Relaxed structures: Pnma TiSi(110) on Fm-3m Au(111)

2 cells of TiSi(110) on 10 of Au(111), with [001] along [1-21]; the film is strained by +0.9% and −2.4% in the plane and +0.4% along its normal. The learned potential PET-MAD placed the film on the substrate, for up to three pairs of terminations. DFT then relaxed up to 6 Å on each side of the interface, with the rest of the substrate held and the rest of the film rigid, and the same atoms of each slab alone.

The interface (50 Au, 32 Si and 32 Ti atoms), relaxed in r2SCAN+rVV10:
114
Lattice="0 5.0357 0 -14.5368 0 0 0 0 38.4" pbc="T T F"
Au -14.535 1.676 7.664
Au -11.628 1.676 7.664
Au -8.721 1.676 7.664
Au -5.813 1.676 7.664
Au -2.906 1.676 7.664
Au -13.082 4.194 7.664
Au -10.174 4.194 7.664
Au -7.267 4.194 7.664
Au -4.36 4.194 7.664
Au -1.452 4.194 7.664
Au -13.083 2.514 10.092
Au -10.176 2.514 10.092
Au -7.268 2.514 10.092
Au -4.361 2.514 10.092
Au -1.454 2.514 10.092
Au -11.629 5.032 10.092
Au -8.722 5.032 10.092
Au -5.814 5.032 10.092
Au -2.907 5.032 10.092
Au 0 5.032 10.092
Au -13.083 0.839 12.463
Au -10.176 0.839 12.463
Au -7.268 0.839 12.463
Au -4.361 0.839 12.463
Au -1.454 0.839 12.463
Au -11.629 3.357 12.463
Au -8.722 3.357 12.463
Au -5.815 3.357 12.463
Au -2.907 3.357 12.463
Au 0 3.357 12.463
Au -4.352 4.312 14.728
Au -8.677 1.622 14.822
Au -5.835 1.72 14.817
Au -2.827 1.722 14.783
Au -13.132 4.05 14.806
Au -10.164 4.191 14.806
Au -11.656 1.571 14.901
Au -0.021 1.558 14.855
Au -1.396 4.127 14.933
Au -7.316 4.179 14.941
Au -4.248 2.722 16.948
Au -2.772 0.229 17.117
Au -9.978 2.482 17.053
Au -11.827 4.62 17.145
Au -5.784 0.091 17.188
Au -13.25 2.152 17.236
Au -7.17 2.67 17.399
Au -0.149 4.584 17.562
Au -8.701 0.103 17.854
Au -1.565 2.291 18.616
Ti -11.202 1.259 19.087
Si -3.444 3.816 19.11
Ti -4.238 1.286 19.159
Si -10.406 3.726 19.191
Si -6.74 1.147 19.343
Si -13.759 1.089 19.38
Ti -12.989 3.715 19.859
Ti -5.876 3.737 19.924
Ti -1.34 4.977 20.398
Ti -8.633 5.016 20.619
Si -8.002 2.557 20.757
Si -0.54 2.551 20.829
Si -11.04 5.026 21.177
Si -3.749 5.021 21.166
Ti -3.054 2.464 21.477
Ti -10.365 2.463 21.561
Ti -5.866 1.187 21.939
Ti -13.126 1.183 21.956
Si -12.452 3.626 22.412
Si -5.165 3.618 22.41
Si -1.025 1.119 22.672
Si -8.27 1.187 22.743
Ti -7.59 3.745 23.11
Ti -0.328 3.732 23.11
Ti -10.365 5.01 23.612
Ti -3.102 4.994 23.615
Si -9.67 2.577 24.017
Si -2.404 2.551 23.98
Si -12.806 0.049 24.286
Si -5.536 0.051 24.278
Ti -12.098 2.499 24.704
Ti -4.829 2.499 24.704
Ti -7.621 1.201 25.185
Ti -0.353 1.201 25.185
Si -14.174 3.643 25.6
Si -6.905 3.643 25.6
Si -10.04 1.128 25.866
Si -2.772 1.128 25.866
Ti -9.339 3.728 26.254
Ti -2.07 3.728 26.254
Ti -12.102 5.009 26.783
Ti -4.834 5.009 26.783
Si -11.405 2.537 27.177
Si -4.137 2.537 27.177
Si -14.514 0.074 27.418
Si -7.246 0.074 27.418
Ti -13.803 2.494 27.878
Ti -6.535 2.494 27.878
Ti -9.32 1.224 28.319
Ti -2.052 1.224 28.319
Si -8.63 3.688 28.693
Si -1.361 3.688 28.693
Si -11.678 1.166 29.236
Si -4.41 1.166 29.236
Ti -11.042 3.732 29.369
Ti -3.773 3.732 29.369
Ti -13.845 4.994 29.826
Ti -6.576 4.994 29.826
Si -13.102 2.564 30.477
Si -5.834 2.564 30.477
Si -9.042 4.918 30.689
Si -1.774 4.918 30.689
Ti -8.3 2.399 30.755
Ti -1.031 2.399 30.755

The strained slab of Pnma TiSi(110) alone (32 Si and 32 Ti atoms), relaxed in r2SCAN+rVV10:
64
Lattice="0 5.0357 0 -14.5368 0 0 0 0 25.6" pbc="T T F"
Ti -11.362 1.289 6.961
Ti -4.093 1.289 6.961
Si -10.581 3.805 7.028
Si -3.313 3.805 7.028
Si -13.811 1.097 7.25
Si -6.542 1.097 7.25
Ti -13.051 3.724 7.879
Ti -5.782 3.724 7.879
Ti -8.602 4.979 8.347
Ti -1.334 4.979 8.347
Si -7.952 2.517 8.488
Si -0.683 2.517 8.488
Si -11.019 5.021 9.025
Si -3.751 5.021 9.025
Ti -10.337 2.448 9.376
Ti -3.068 2.448 9.376
Ti -13.099 1.193 9.859
Ti -5.83 1.193 9.859
Si -12.405 3.626 10.314
Si -5.137 3.626 10.314
Si -8.249 1.155 10.546
Si -0.981 1.155 10.546
Ti -7.566 3.724 10.95
Ti -0.298 3.724 10.95
Ti -10.323 4.99 11.464
Ti -3.054 4.99 11.464
Si -9.63 2.55 11.852
Si -2.362 2.55 11.852
Si -12.768 0.04 12.156
Si -5.499 0.04 12.156
Ti -12.06 2.482 12.563
Ti -4.791 2.482 12.563
Ti -7.583 1.184 13.044
Ti -0.315 1.184 13.044
Si -14.136 3.626 13.459
Si -6.868 3.626 13.459
Si -10.003 1.111 13.725
Si -2.734 1.111 13.725
Ti -9.301 3.711 14.114
Ti -2.032 3.711 14.114
Ti -12.064 4.992 14.643
Ti -4.796 4.992 14.643
Si -11.367 2.52 15.037
Si -4.099 2.52 15.037
Si -14.477 0.057 15.277
Si -7.208 0.057 15.277
Ti -13.765 2.477 15.738
Ti -6.497 2.477 15.738
Ti -9.282 1.207 16.178
Ti -2.014 1.207 16.178
Si -8.592 3.671 16.553
Si -1.324 3.671 16.553
Si -11.641 1.149 17.096
Si -4.372 1.149 17.096
Ti -11.004 3.716 17.229
Ti -3.736 3.716 17.229
Ti -13.807 4.977 17.685
Ti -6.538 4.977 17.685
Si -13.064 2.547 18.337
Si -5.796 2.547 18.337
Si -9.004 4.901 18.548
Si -1.736 4.901 18.548
Ti -8.262 2.382 18.614
Ti -0.994 2.382 18.614

The interface (50 Au, 32 Si and 32 Ti atoms), relaxed in r2SCAN+rVV10:
114
Lattice="0 5.0357 0 -14.5368 0 0 0 0 38.4" pbc="T T F"
Au -14.535 1.676 7.392
Au -11.628 1.676 7.392
Au -8.721 1.676 7.392
Au -5.813 1.676 7.392
Au -2.906 1.676 7.392
Au -13.082 4.194 7.392
Au -10.174 4.194 7.392
Au -7.267 4.194 7.392
Au -4.36 4.194 7.392
Au -1.452 4.194 7.392
Au -13.083 2.514 9.82
Au -10.176 2.514 9.82
Au -7.268 2.514 9.82
Au -4.361 2.514 9.82
Au -1.454 2.514 9.82
Au -11.629 5.032 9.82
Au -8.722 5.032 9.82
Au -5.814 5.032 9.82
Au -2.907 5.032 9.82
Au 0 5.032 9.82
Au -13.083 0.839 12.191
Au -10.176 0.839 12.191
Au -7.268 0.839 12.191
Au -4.361 0.839 12.191
Au -1.454 0.839 12.191
Au -11.629 3.357 12.191
Au -8.722 3.357 12.191
Au -5.815 3.357 12.191
Au -2.907 3.357 12.191
Au 0 3.357 12.191
Au -5.837 1.608 14.506
Au -2.926 1.646 14.486
Au -14.48 1.726 14.535
Au -8.78 1.717 14.488
Au -7.196 4.149 14.492
Au -1.442 4.252 14.533
Au -10.233 4.231 14.556
Au -11.673 1.672 14.747
Au -13.041 4.201 14.66
Au -4.346 4.203 14.696
Au -1.53 2.586 16.732
Au -8.571 5.032 16.674
Au -4.417 2.228 16.834
Au -14.431 0.105 16.894
Au -7.151 2.491 16.858
Au -10.233 2.691 16.949
Au -3.057 4.857 17.223
Au -13.077 2.763 17.501
Au -11.749 0.253 17.823
Au -5.777 4.774 17.871
Si -8.704 1.447 18.592
Si -1.173 1.252 18.674
Ti -0.994 3.793 19.146
Ti -8.241 3.884 19.112
Ti -3.758 2.574 19.404
Ti -11.044 2.601 19.553
Si -10.336 0.022 19.839
Si -3.088 0.026 19.778
Si -13.511 2.459 20.051
Si -6.211 2.485 20.055
Ti -12.768 0 20.61
Ti -5.508 0.028 20.605
Ti -8.267 1.304 21.093
Ti -1.006 1.277 21.146
Si -7.534 3.886 21.504
Si -0.26 3.868 21.514
Si -3.463 1.395 21.722
Si -10.715 1.374 21.759
Ti -10.001 3.822 22.149
Ti -2.728 3.835 22.126
Ti -12.79 2.538 22.635
Ti -5.522 2.556 22.646
Si -12.083 4.984 23.071
Si -4.804 5 23.062
Si -7.957 2.475 23.353
Si -0.689 2.476 23.366
Ti -14.522 0.037 23.765
Ti -7.247 0.04 23.762
Ti -10.042 1.322 24.241
Ti -2.773 1.322 24.241
Si -9.335 3.916 24.652
Si -2.066 3.916 24.652
Si -12.465 1.406 24.936
Si -5.197 1.406 24.936
Ti -11.749 3.848 25.349
Ti -4.481 3.848 25.349
Ti -7.272 2.559 25.81
Ti -0.003 2.559 25.81
Si -13.827 4.99 26.223
Si -6.558 4.99 26.223
Si -9.687 2.461 26.497
Si -2.418 2.461 26.497
Ti -8.97 0.033 26.95
Ti -1.702 0.033 26.95
Ti -11.761 1.315 27.415
Ti -4.492 1.315 27.415
Si -11.053 3.877 27.786
Si -3.784 3.877 27.786
Si -14.194 1.393 28.079
Si -6.925 1.393 28.079
Ti -13.47 3.837 28.486
Ti -6.202 3.837 28.486
Ti -8.958 2.59 28.916
Ti -1.69 2.59 28.916
Si -8.25 0.035 29.55
Si -0.982 0.035 29.55
Ti -10.737 0.079 29.924
Ti -3.469 0.079 29.924
Si -11.293 2.564 29.859
Si -4.024 2.564 29.859
Ti -13.391 1.328 30.431
Ti -6.122 1.328 30.431
Si -12.861 3.856 31.034
Si -5.593 3.856 31.034

The strained slab of Pnma TiSi(110) alone (32 Si and 32 Ti atoms), relaxed in r2SCAN+rVV10:
64
Lattice="0 5.0357 0 -14.5368 0 0 0 0 25.6" pbc="T T F"
Si -8.869 1.337 6.537
Si -1.6 1.337 6.538
Ti -8.311 3.833 7.131
Ti -1.043 3.833 7.131
Ti -10.975 2.592 7.636
Ti -3.707 2.592 7.636
Si -10.425 0.028 7.704
Si -3.156 0.029 7.704
Si -13.459 2.523 8.025
Si -6.19 2.523 8.025
Ti -12.754 0.044 8.653
Ti -5.485 0.044 8.653
Ti -8.248 1.286 9.069
Ti -0.979 1.286 9.07
Si -7.524 3.886 9.491
Si -0.256 3.886 9.491
Si -10.677 1.345 9.781
Si -3.408 1.345 9.781
Ti -9.971 3.815 10.145
Ti -2.703 3.815 10.146
Ti -12.757 2.54 10.633
Ti -5.489 2.54 10.633
Si -12.046 4.976 11.091
Si -4.778 4.976 11.091
Si -7.929 2.463 11.344
Si -0.66 2.463 11.344
Ti -14.489 0.03 11.756
Ti -7.22 0.03 11.756
Ti -10.008 1.312 12.248
Ti -2.739 1.312 12.248
Si -9.301 3.906 12.659
Si -2.032 3.906 12.659
Si -12.431 1.396 12.943
Si -5.163 1.396 12.943
Ti -11.715 3.838 13.356
Ti -4.447 3.838 13.356
Ti -14.506 2.548 13.817
Ti -7.238 2.548 13.817
Si -13.793 4.98 14.23
Si -6.524 4.98 14.23
Si -9.653 2.451 14.504
Si -2.385 2.451 14.504
Ti -8.936 0.022 14.957
Ti -1.668 0.022 14.957
Ti -11.727 1.304 15.422
Ti -4.458 1.304 15.422
Si -11.019 3.867 15.793
Si -3.751 3.867 15.793
Si -14.16 1.383 16.086
Si -6.891 1.383 16.086
Ti -13.436 3.827 16.493
Ti -6.168 3.827 16.493
Ti -8.925 2.58 16.922
Ti -1.656 2.58 16.922
Si -8.216 0.025 17.557
Si -0.948 0.025 17.557
Ti -10.704 0.068 17.931
Ti -3.435 0.068 17.931
Si -11.259 2.554 17.866
Si -3.99 2.554 17.866
Ti -13.357 1.318 18.438
Ti -6.089 1.318 18.438
Si -12.827 3.846 19.041
Si -5.559 3.846 19.041
